Relaxed surfaces of Ba4GaTaO8 (Cmmm)

Miller indices refer to the conventional cell with roughly a = 5.9 Å, b = 13.3 Å, c = 5.8 Å. A slab's termination, or an adsorbate's site, needn't be the most stable one. Unless it was free, the lattice is the bulk crystal's, which may come from another functional.

A (010) slab with H added as an adsorbate (8 Ba, 2 Ga, 1 H, 16 O and 2 Ta atoms, net moment 1 μB), relaxed in RPBE with the first 18 atoms held:
29
Lattice="5.8938 0 0 0 5.9026 0 0 0 26.5705" pbc="T T F"
O 2.947 0 6.669
O 0 2.951 6.744
Ba 0 0 6.781
Ba 2.947 2.951 6.772
Ta 2.947 0 8.673
O 1.523 1.425 8.687
O 4.371 1.425 8.687
Ga 0 2.951 8.69
O 1.523 4.478 8.687
O 4.371 4.478 8.687
Ba 2.947 2.951 10.611
Ba 0 0 10.654
O 2.947 0 10.739
O 0 2.951 10.672
O 2.947 2.951 13.331
O 0 0 13.398
Ba 0 2.951 13.417
Ba 2.947 0 13.459
Ga 0.053 0.058 15.304
O 1.505 1.517 15.345
O 4.362 1.519 15.443
O 1.515 4.371 15.442
Ta 2.928 2.936 15.457
O 4.346 4.355 15.496
Ba 3.095 0.001 17.427
O 2.843 2.844 17.426
Ba 5.89 3.103 17.418
O 5.247 5.262 18.903
H 5.221 5.23 19.873

A (010) slab (8 Ba, 2 Ga, 16 O and 2 Ta atoms), relaxed in RPBE with the first 18 atoms held:
28
Lattice="5.8938 0 0 0 5.9026 0 0 0 26.5705" pbc="T T F"
O 2.947 0 6.669
O 0 2.951 6.744
Ba 0 0 6.781
Ba 2.947 2.951 6.772
Ta 2.947 0 8.673
O 1.523 1.425 8.687
O 4.371 1.425 8.687
Ga 0 2.951 8.69
O 1.523 4.478 8.687
O 4.371 4.478 8.687
Ba 2.947 2.951 10.611
Ba 0 0 10.654
O 2.947 0 10.739
O 0 2.951 10.672
O 2.947 2.951 13.331
O 0 0 13.398
Ba 0 2.951 13.417
Ba 2.947 0 13.459
Ga 0.01 0.013 15.381
O 1.518 1.523 15.388
O 4.366 1.522 15.385
Ta 2.947 2.952 15.398
O 1.521 4.371 15.385
O 4.367 4.369 15.379
Ba 2.971 0.012 17.296
Ba 0.008 2.98 17.289
O 5.882 5.889 17.327
O 2.946 2.948 17.403

A (010) slab (8 Ba, 2 Ga, 16 O and 2 Ta atoms), relaxed in r2SCAN:
28
Lattice="5.7501 0 0 0 5.7597 0 0 0 26.4595" pbc="T T F"
O 2.875 0 7.917
Ba 0 0 8
O 0 2.88 7.983
Ba 2.875 2.88 7.993
Ta 2.875 0 9.9
O 1.47 1.406 9.911
O 4.28 1.406 9.911
Ga 0 2.88 9.913
O 1.47 4.354 9.911
O 4.28 4.354 9.911
Ba 2.875 2.88 11.829
Ba 0 0 11.877
O 2.875 0 11.935
O 0 2.88 11.88
O 2.875 2.88 14.525
O 0 0 14.58
Ba 2.875 0 14.63
Ba 0 2.88 14.582
Ga 0 0 16.546
O 1.47 1.474 16.549
O 4.28 1.474 16.549
O 1.47 4.286 16.549
O 4.28 4.286 16.549
Ta 2.875 2.88 16.56
O 0 0 18.476
Ba 2.875 0 18.467
Ba 0 2.88 18.46
O 2.875 2.88 18.543

A (113) slab (24 Ba, 6 Ga, 48 O and 6 Ta atoms), relaxed in r2SCAN:
84
Lattice="7.227 0 0 -0.3414 16.8589 0 0 0 26.5697" pbc="T T F"
O 5.25 13.798 7.983
Ba 1.754 0.47 8.319
Ba 5.134 8.474 8.301
O 0.34 7.372 8.529
O 3.709 6.325 8.603
O 3.873 16.116 8.674
O 4.106 10.957 8.826
O 0.754 2.878 8.864
O 0.419 14.957 8.884
Ta 5.654 15.355 8.908
Ga 2.079 7.079 9.028
Ba 2.822 13.592 9.19
Ba 6.571 4.927 9.324
O 6.664 0.31 9.584
O 2.755 8.671 9.79
Ba 6.302 12.152 9.858
Ba 2.914 3.753 9.981
Ga -0.028 2.025 10.431
O 1.599 11.259 10.36
O 5.382 2.828 10.457
Ta 3.37 10.438 10.485
O 1.692 6.105 10.623
O 5.317 14.64 10.595
O 1.881 1.198 10.816
O 5.249 9.492 10.816
Ba 4.358 0.316 11.185
Ba 0.475 8.683 11.335
O 4.068 12.075 11.379
O 0.582 3.736 11.551
Ba 0.388 15.661 11.695
Ba 3.998 7.243 11.881
O 2.846 14.575 12.043
O 6.485 6.186 12.078
O 6.69 1.156 12.404
Ta 1.083 5.422 12.426
O 2.875 9.691 12.381
Ga 4.604 13.797 12.402
O 6.417 13.083 12.614
O 2.964 4.69 12.654
Ba 1.688 12.113 13.025
Ba 5.463 3.653 13.055
O 1.659 7.141 13.26
O 5.227 15.601 13.31
Ba 1.764 2.231 13.515
Ba 5.197 10.629 13.544
O 4.263 1.193 13.915
O 0.469 9.66 13.956
Ta 6.144 0.462 14.143
O 0.537 4.728 14.166
Ga 2.282 8.945 14.167
O 4.011 13.052 14.189
O 4.04 8.168 14.527
O 0.401 16.556 14.492
Ba 2.888 15.499 14.688
Ba 6.497 7.082 14.875
O 6.645 2.147 15.018
O 2.817 10.668 15.191
Ba 6.411 14.06 15.235
Ba 2.869 5.567 15.385
O 5.346 4.685 15.754
O 1.636 13.25 15.754
O 5.194 16.637 15.946
O 1.568 8.102 15.975
O 1.845 3.055 16.113
Ga 0.028 3.858 16.139
Ta 3.516 12.305 16.085
O 5.286 11.483 16.21
Ba 4.313 2.13 16.588
Ba 0.584 10.59 16.712
O 4.131 14.071 16.78
O 0.563 5.573 16.985
Ba 0.656 0.957 17.245
Ba 4.064 9.15 17.38
Ga 4.807 15.664 17.541
O 6.473 3.006 17.706
Ta 1.231 7.387 17.662
O 6.466 7.786 17.686
O 2.779 11.786 17.743
O 3.013 6.627 17.895
O 6.545 15.371 18.041
O 3.177 16.417 17.967
Ba 5.473 5.413 18.25
Ba 1.751 14.268 18.269
O 1.635 8.944 18.586

A (111) slab (12 Ba, 3 Ga, 24 O and 3 Ta atoms), relaxed in r2SCAN:
42
Lattice="7.227 0 0 2.2952 7.8083 0 0 0 27.3804" pbc="T T F"
O 6.757 0.104 7.945
Ba 1.606 1.534 8.501
Ba 2.954 5.612 8.606
O 4.084 0.888 9.302
O 5.316 4.801 9.436
Ta 5.898 0.365 9.607
O 6.59 2.222 9.83
O 1.644 3.735 9.757
Ga 7.05 4.312 9.92
O 7.812 6.237 9.861
O 3.042 7.601 10.362
Ba 4.293 2.935 11.141
Ba 5.473 6.906 11.206
O 5.504 0.506 11.711
O 6.785 4.356 11.837
Ba 0.549 1.821 12.289
Ba 1.76 5.967 12.325
O 4.267 5.076 13.001
O 3.092 1.216 13.148
Ga 4.932 0.66 13.69
O 5.526 2.657 13.678
Ta 6.079 4.565 13.69
O 6.633 6.472 13.703
O 6.772 0.105 14.232
O 7.891 4.053 14.379
Ba 3.172 3.162 15.056
Ba 4.383 7.308 15.091
O 5.374 4.774 15.543
O 4.359 0.814 15.67
Ba 6.686 2.223 16.174
Ba 7.865 6.194 16.239
O 1.89 1.528 17.018
O 4.347 2.893 17.519
Ga 5.109 4.817 17.46
O 3.288 5.394 17.623
O 5.569 6.907 17.55
Ta 3.965 0.956 17.773
O 6.842 4.328 17.944
O 5.78 0.433 18.078
Ba 1.977 3.518 18.774
Ba 3.326 7.596 18.88
O 3.107 1.217 19.436
